Relaxed crystal structures

Nd3AlS6 (Cmc21), relaxed in HSEsol:
{"group": "Cmc2_1", "cell": {"a": 10.898, "b": 13.5, "c": 6.565}, "sites": [["Nd", "4a", 0, 0.1016, 0], ["Nd", "8b", 0.1843, 0.3995, 0.0844], ["Al", "4a", 0, 0.3019, 0.6252], ["S", "4a", 0, 0.2825, 0.2856], ["S", "4a", 0, 0.4579, 0.7595], ["S", "8b", 0.1619, 0.2377, 0.7898], ["S", "8b", 0.1614, 0.0263, 0.2924]]}

Sn2P2S6 (Cmc21), relaxed in HSEsol:
{"group": "Cmc2_1", "cell": {"a": 10.44, "b": 7.209, "c": 13.536}, "sites": [["Sn", "8b", 0.3426, 0.3377, 0.262], ["P", "4a", 0, 0.3315, 0.3423], ["P", "4a", 0, 0.3496, 0.179], ["S", "4a", 0, 0.5822, 0.4011], ["S", "4a", 0, 0.1005, 0.1187], ["S", "8b", 0.1611, 0.1847, 0.3781], ["S", "8b", 0.1621, 0.497, 0.146]]}

P (Cmc21), relaxed in HSEsol:
{"group": "Cmc2_1", "cell": {"a": 6.41, "b": 11.954, "c": 11.589}, "sites": [["P", "4a", 0, 0.8597, 0.11], ["P", "4a", 0, 0.7378, 0.2619], ["P", "4a", 0, 0.3813, 0.1312], ["P", "4a", 0, 0.2638, 0.2811], ["P", "8b", 0.2289, 0.9867, 0.1598], ["P", "8b", 0.2277, 0.8091, 0.3821], ["P", "8b", 0.1767, 0.9892, 0.3487]]}

AsP4 (Cmc21), relaxed in HSEsol:
{"group": "Cmc2_1", "cell": {"a": 6.421, "b": 12.379, "c": 11.762}, "sites": [["P", "4a", 0, 0.8605, 0.11], ["P", "4a", 0, 0.7452, 0.2616], ["P", "4a", 0, 0.3758, 0.1247], ["P", "4a", 0, 0.2635, 0.2747], ["P", "8b", 0.2345, 0.9816, 0.1514], ["P", "8b", 0.2338, 0.8094, 0.3779], ["As", "8b", 0.1945, 0.9948, 0.3483]]}

Ga3P4H3 (Cmc21), relaxed in HSEsol:
{"group": "Cmc2_1", "cell": {"a": 7.767, "b": 7.772, "c": 11.055}, "sites": [["Ga", "4a", 0, 0.7393, 0.125], ["Ga", "8b", 0.2634, -0.0006, 0.3875], ["P", "4a", 0, 0.9781, 0.9951], ["P", "4a", 0, 0.4842, 0.0162], ["P", "8b", 0.2723, 0.2503, 0.2662], ["H", "4a", 0, 0.1327, 0.063], ["H", "8b", 0.1217, 0.2504, 0.1946]]}

P (Cmcm), no spin, relaxed in HSEsol:
{"group": "Cmcm", "cell": {"a": 6.414, "b": 11.049, "c": 12.221}, "sites": [["P", "8f", 0, 0.2323, 0.159], ["P", "8f", 0, 0.2331, 0.6568], ["P", "8g", 0.176, 0.4995, 0.25], ["P", "16h", 0.2279, 0.373, 0.6129]]}

Sc2S3 (Cmc21), relaxed in HSEsol:
{"group": "Cmc2_1", "cell": {"a": 10.897, "b": 6.365, "c": 12.006}, "sites": [["Sc", "4a", 0, 0.6707, 0.11], ["Sc", "4a", 0, 0.6659, 0.3802], ["Sc", "8b", 0.3332, 0.6686, 0.1314], ["S", "4a", 0, 0.0169, 0.0046], ["S", "4a", 0, 0.3504, 0.245], ["S", "8b", 0.1674, 0.4889, 0.0025], ["S", "8b", 0.1593, 0.828, 0.2427]]}

Ga3AsP3H3 (Cmc21), relaxed in HSEsol:
{"group": "Cmc2_1", "cell": {"a": 7.871, "b": 7.806, "c": 11.147}, "sites": [["Ga", "4a", 0, 0.7425, 0.126], ["Ga", "8b", 0.2593, 0.0038, 0.384], ["P", "4a", 0, 0.9743, 0.9916], ["As", "4a", 0, 0.4751, 0.0181], ["P", "8b", 0.2727, 0.2546, 0.2642], ["H", "4a", 0, 0.1306, 0.0565], ["H", "8b", 0.1257, 0.2585, 0.1912]]}

Ga3AsP3H3 (Cmc21), no spin, relaxed in HSEsol:
{"group": "Cmc2_1", "cell": {"a": 7.838, "b": 13.469, "c": 6.513}, "sites": [["Ga", "4a", 0, 0.1644, 0.01], ["Ga", "8b", 0.2633, 0.4137, -0.0056], ["P", "4a", 0, 0.665, 0.4113], ["As", "4a", 0, 0.1852, 0.3785], ["P", "8b", 0.2718, 0.424, 0.3586], ["H", "4a", 0, 0.6655, 0.1937], ["H", "8b", 0.1256, 0.3703, 0.4214]]}

Ga3AsP3H3 (P63mc), no spin, relaxed in HSEsol:
{"group": "P6_3mc", "cell": {"a": 7.852, "c": 6.443}, "sites": [["Ga", "6c", 0.1709, 0.8291, 0], ["As", "2b", "2/3", "1/3", 0.3479], ["P", "6c", 0.1522, 0.8478, 0.3657], ["H", "6c", 0.2496, 0.7504, 0.4425]]}

HgGa2P3H3Te (Cmc21), relaxed in HSEsol:
{"group": "Cmc2_1", "cell": {"a": 8.075, "b": 7.904, "c": 12.211}, "sites": [["Hg", "4a", 0, 0.7786, 0.13], ["Ga", "8b", 0.2447, 0.0129, 0.3696], ["P", "4a", 0, 0.9787, 0.9747], ["Te", "4a", 0, 0.4733, 0.0023], ["P", "8b", 0.2641, 0.2627, 0.2637], ["H", "4a", 0, 0.1454, 0.0183], ["H", "8b", 0.1143, 0.2679, 0.2037]]}

In2AlAsP3H3 (Cmc21), relaxed in HSEsol:
{"group": "Cmc2_1", "cell": {"a": 8.38, "b": 8.318, "c": 11.374}, "sites": [["Al", "4a", 0, 0.7403, 0.126], ["In", "8b", 0.2632, 0.0006, 0.3871], ["P", "4a", 0, 0.9656, 0.9987], ["As", "4a", 0, 0.4799, 0.0319], ["P", "8b", 0.2815, 0.2526, 0.2593], ["H", "4a", 0, 0.1033, 0.0722], ["H", "8b", 0.1441, 0.2537, 0.1865]]}

InP (F-43m), no spin, relaxed in HSEsol:
{"group": "F-43m", "cell": {"a": 5.851}, "sites": [["In", "4a", 0, 0, 0], ["P", "4c", 0.25, 0.25, 0.25]]}

Si6AsH3 (Cmc21), relaxed in HSEsol:
{"group": "Cmc2_1", "cell": {"a": 7.752, "b": 7.795, "c": 11.096}, "sites": [["Si", "4a", 0, 0.7506, 0.126], ["Si", "8b", 0.2559, -0.0042, 0.3802], ["Si", "4a", 0, 0.9839, 0.9947], ["As", "4a", 0, 0.4901, 0.0134], ["Si", "8b", 0.2693, 0.2458, 0.2615], ["H", "4a", 0, 0.1474, 0.0632], ["H", "8b", 0.108, 0.2409, 0.1903]]}

Nd3AlSe6 (Cmc21), relaxed in HSEsol:
{"group": "Cmc2_1", "cell": {"a": 11.37, "b": 14.034, "c": 6.83}, "sites": [["Nd", "4a", 0, 0.0995, 0], ["Nd", "8b", 0.1828, 0.4011, 0.0981], ["Al", "4a", 0, 0.2997, 0.6364], ["Se", "4a", 0, 0.2805, 0.2908], ["Se", "4a", 0, 0.4585, 0.7746], ["Se", "8b", 0.1652, 0.2364, 0.8051], ["Se", "8b", 0.1621, 0.0316, 0.2984]]}
